Relaxed structures: Pm-3m FeCo(110) on F-43m BN(110)

3 cells of FeCo(110) on 4 of BN(110), with [1-11] along [1-10]; the film is strained by +4.2% and +4.2% in the plane and −4.7% along its normal. The learned potential PET-MAD placed the film on the substrate, for up to three pairs of terminations. DFT then relaxed up to 6 Å on each side of the interface, with the rest of the substrate held and the rest of the film rigid, and the same atoms of each slab alone.

The interface (44 B, 18 Co, 18 Fe and 44 N atoms), relaxed in r2SCAN+rVV10:
124
Lattice="5.1061 0 0 0 7.2211 0 0 0 38.4" pbc="T T F"
N 1.276 2.765 7.209
N 3.829 2.765 7.209
N 1.276 6.375 7.209
N 3.829 6.375 7.209
B 2.553 3.421 7.428
B 5.106 3.421 7.428
B 2.553 7.031 7.428
B 5.106 7.031 7.428
N 0 0.923 8.45
N 2.553 0.923 8.45
B 1.276 1.801 8.432
B 3.829 1.801 8.432
N 0 4.534 8.45
N 2.553 4.534 8.45
B 1.276 5.412 8.432
B 3.829 5.412 8.432
N 1.276 2.706 9.757
N 3.829 2.706 9.757
B 0 3.607 9.773
B 2.553 3.607 9.773
N 1.276 6.317 9.757
N 3.829 6.317 9.757
B 0 7.217 9.773
B 2.553 7.217 9.773
N 0 0.903 11.025
N 2.553 0.903 11.025
B 1.276 1.805 11.025
B 3.83 1.805 11.025
N 0 4.513 11.025
N 2.553 4.513 11.025
B 1.276 5.416 11.025
B 3.83 5.416 11.025
B 0 0 12.302
B 2.553 0 12.302
N 1.276 2.708 12.302
N 3.83 2.708 12.302
B 0 3.611 12.302
B 2.553 3.611 12.302
N 1.276 6.319 12.302
N 3.83 6.319 12.302
N 0 0.903 13.578
N 2.553 0.903 13.578
B 1.276 1.805 13.578
B 3.83 1.805 13.578
N 0 4.513 13.578
N 2.553 4.513 13.578
B 1.276 5.416 13.578
B 3.83 5.416 13.578
B 0 0 14.855
B 2.553 0 14.855
N 1.276 2.708 14.855
N 3.83 2.708 14.855
B 0 3.611 14.855
B 2.553 3.611 14.855
N 1.276 6.319 14.855
N 3.83 6.319 14.855
N 0 0.903 16.131
N 2.553 0.903 16.131
B 1.276 1.805 16.131
B 3.83 1.805 16.131
N 0 4.513 16.131
N 2.553 4.513 16.131
B 1.276 5.416 16.131
B 3.83 5.416 16.131
N 1.278 2.699 17.407
N 3.83 2.703 17.4
B 0.004 3.602 17.401
B 2.552 3.603 17.397
N 1.275 6.32 17.41
N 3.829 6.321 17.406
B 0 7.218 17.402
B 2.551 7.218 17.404
N 0.002 0.893 18.702
N 2.557 0.89 18.699
B 1.269 1.779 18.707
B 3.818 1.782 18.698
N 2.549 4.548 18.681
N 5.104 4.536 18.688
B 1.277 5.413 18.692
B 3.837 5.409 18.686
B 2.52 3.555 19.842
N 1.247 2.741 19.885
N 3.784 2.744 19.861
B 5.072 3.53 19.867
B 0.02 7.131 19.883
B 2.591 7.134 19.896
N 1.313 6.332 19.982
N 3.876 6.324 19.96
Fe 4.593 5.008 21.721
Fe 1.313 0.21 21.794
Co 3.818 0.18 21.766
Fe 3.099 2.589 21.766
Co 0.565 2.669 21.814
Co 2.088 4.994 21.779
Co 2.178 1.398 23.703
Fe 4.729 1.396 23.664
Fe 1.328 3.825 23.704
Co 3.878 3.812 23.689
Co 0.44 6.217 23.682
Fe 2.995 6.218 23.695
Fe 1.31 0.199 25.648
Co 3.868 0.196 25.647
Co 0.467 2.604 25.648
Fe 3.024 2.601 25.648
Co 2.169 5.019 25.655
Fe 4.719 5.015 25.653
Co 2.167 1.403 27.599
Fe 4.72 1.403 27.599
Fe 1.316 3.81 27.599
Co 3.869 3.81 27.599
Co 0.465 6.217 27.599
Fe 3.018 6.217 27.599
Fe 1.316 0.199 29.505
Co 3.869 0.199 29.505
Co 0.465 2.606 29.505
Fe 3.018 2.606 29.505
Co 2.167 5.013 29.505
Fe 4.72 5.013 29.505
Co 2.167 1.403 31.411
Fe 4.72 1.403 31.411
Fe 1.316 3.81 31.411
Co 3.869 3.81 31.411
Co 0.465 6.217 31.411
Fe 3.018 6.217 31.411

The strained slab of Pm-3m FeCo(110) alone (18 Co and 18 Fe atoms), relaxed in r2SCAN+rVV10:
36
Lattice="5.1061 0 0 0 7.2211 0 0 0 23.04" pbc="T T F"
Fe 1.144 0.168 6.662
Co 3.698 0.168 6.684
Co 0.294 2.575 6.684
Fe 2.846 2.575 6.662
Co 1.996 4.982 6.684
Fe 4.548 4.982 6.662
Co 1.996 1.371 8.577
Fe 4.55 1.371 8.551
Fe 1.145 3.778 8.551
Co 3.699 3.778 8.577
Co 0.295 6.185 8.577
Fe 2.848 6.185 8.551
Fe 1.144 0.168 10.524
Co 3.697 0.168 10.526
Co 0.293 2.575 10.526
Fe 2.846 2.575 10.524
Co 1.996 4.982 10.526
Fe 4.549 4.982 10.524
Co 1.996 1.371 12.473
Fe 4.549 1.371 12.473
Fe 1.145 3.778 12.473
Co 3.698 3.778 12.473
Co 0.294 6.185 12.473
Fe 2.847 6.185 12.473
Fe 1.145 0.168 14.379
Co 3.698 0.168 14.379
Co 0.294 2.575 14.379
Fe 2.847 2.575 14.379
Co 1.996 4.982 14.379
Fe 4.549 4.982 14.379
Co 1.996 1.371 16.286
Fe 4.549 1.371 16.286
Fe 1.145 3.778 16.286
Co 3.698 3.778 16.286
Co 0.294 6.185 16.286
Fe 2.847 6.185 16.286
